Relaxed structures: Ge/GaAs0.875P0.125 on GaAs(110)

Each layer is strained to the substrate's lattice, and an alloy is one quasirandom cell.

A superlattice of the two layers (As28Ga32Ge64P4), relaxed in r2SCAN:
128
Lattice="7.9917 0 0 0 11.302 0 0 0 31.8493" pbc="T T T"
Ge 5.989 9.929 0.949
Ge 0 0.023 1.038
Ge 3.997 0.054 0.984
Ge 2.009 4.249 0.953
Ge 5.983 4.249 0.967
Ge 3.999 5.676 1.03
Ge 7.989 5.656 1.011
Ge 2.003 9.927 0.967
Ge 0.002 1.503 2.99
Ge 3.995 1.505 2.97
Ge 1.998 2.919 3
Ge 5.994 2.914 3.006
Ge 0.002 7.144 2.968
Ge 3.995 7.149 2.986
Ge 2.001 8.565 2.993
Ge 5.991 8.562 2.978
Ge 0.001 0.075 4.981
Ge 3.996 0.072 4.965
Ge 1.998 4.318 5
Ge 5.995 4.317 5.002
Ge 0 5.732 4.977
Ge 3.996 5.729 4.984
Ge 1.997 9.962 4.997
Ge 5.996 9.961 4.986
Ge 0 1.487 6.98
Ge 3.996 1.486 6.97
Ge 1.998 2.901 6.994
Ge 5.994 2.901 6.995
Ge 0 7.141 6.979
Ge 3.996 7.14 6.982
Ge 1.999 8.553 6.996
Ge 5.994 8.554 6.991
Ge 0 0.076 8.979
Ge 3.996 0.077 8.975
Ge 1.999 4.313 8.994
Ge 5.994 4.313 8.994
Ge 0 5.727 8.978
Ge 3.996 5.728 8.98
Ge 1.998 9.966 8.993
Ge 5.994 9.965 8.993
Ge 0 1.489 10.976
Ge 3.996 1.489 10.975
Ge 1.998 2.902 10.996
Ge 5.994 2.902 10.994
Ge 0 7.141 10.975
Ge 3.996 7.142 10.976
Ge 1.998 8.555 10.994
Ge 5.994 8.556 10.998
Ge 0 0.091 12.977
Ge 3.996 0.09 12.98
Ge 1.998 4.328 12.992
Ge 5.994 4.328 12.988
Ge 0 5.741 12.976
Ge 3.996 5.74 12.975
Ge 1.998 9.979 12.99
Ge 5.994 9.978 13
Ge 5.995 2.854 14.946
Ge 1.998 8.503 14.946
Ge 0.001 1.445 15.006
Ge 3.995 1.446 15.012
Ge 1.997 2.859 14.954
Ge 0.002 7.092 15.009
Ge 3.994 7.092 15.006
Ge 5.994 8.5 14.961
Ga -0.001 11.278 16.944
As 1.997 4.2 17.012
As 5.995 4.203 16.994
Ga 3.998 5.637 16.953
Ga 7.989 5.64 16.96
As 1.997 9.847 16.995
As 5.995 9.85 17.014
Ga 3.997 11.279 16.956
As 4.004 1.317 19.003
As 7.983 1.317 18.985
Ga 1.999 2.72 18.977
Ga 5.992 2.735 18.959
As 4.005 7 18.987
As 7.982 6.998 19.003
Ga 2.001 8.396 18.976
Ga 5.991 8.437 19.032
As 5.985 4.151 20.949
As 2.006 4.152 20.954
Ga 0 5.558 20.974
Ga 3.996 5.572 20.959
As 2.005 9.836 20.953
P 5.985 9.832 20.966
Ga 4.041 11.226 21.017
Ga 7.944 11.19 20.967
P 4.003 1.329 22.94
As 7.985 1.336 22.933
Ga 2.046 2.702 22.923
Ga 5.946 2.711 22.928
As 4.003 7.005 22.932
As 7.984 7.004 22.936
Ga 1.997 8.402 22.924
Ga 5.994 8.436 22.889
As 2.006 4.155 24.902
As 5.986 4.157 24.901
Ga 4.002 5.586 24.921
Ga 7.985 5.573 24.915
As 2.005 9.83 24.901
As 5.986 9.829 24.902
Ga 7.989 11.226 24.918
Ga 3.998 11.26 24.878
As 4.003 1.328 26.911
As 7.984 1.33 26.914
Ga 2 2.735 26.896
Ga 5.991 2.747 26.889
As 4.003 7.005 26.913
As 7.984 7.003 26.912
Ga 2.003 8.411 26.892
Ga 5.987 8.445 26.929
As 2.005 4.144 28.878
As 5.987 4.144 28.88
Ga 0 5.55 28.889
Ga 3.996 5.561 28.883
As 2.004 9.826 28.875
P 5.986 9.823 28.863
Ga 4.041 11.214 28.922
Ga 7.944 11.178 28.886
P 4.005 1.343 30.84
As 7.984 1.362 30.841
As 4.005 7.037 30.838
As 7.983 7.036 30.834
Ga 5.994 8.494 30.831
Ga 2.054 2.738 30.883
Ga 5.94 2.752 30.895
Ga 1.998 8.449 30.888
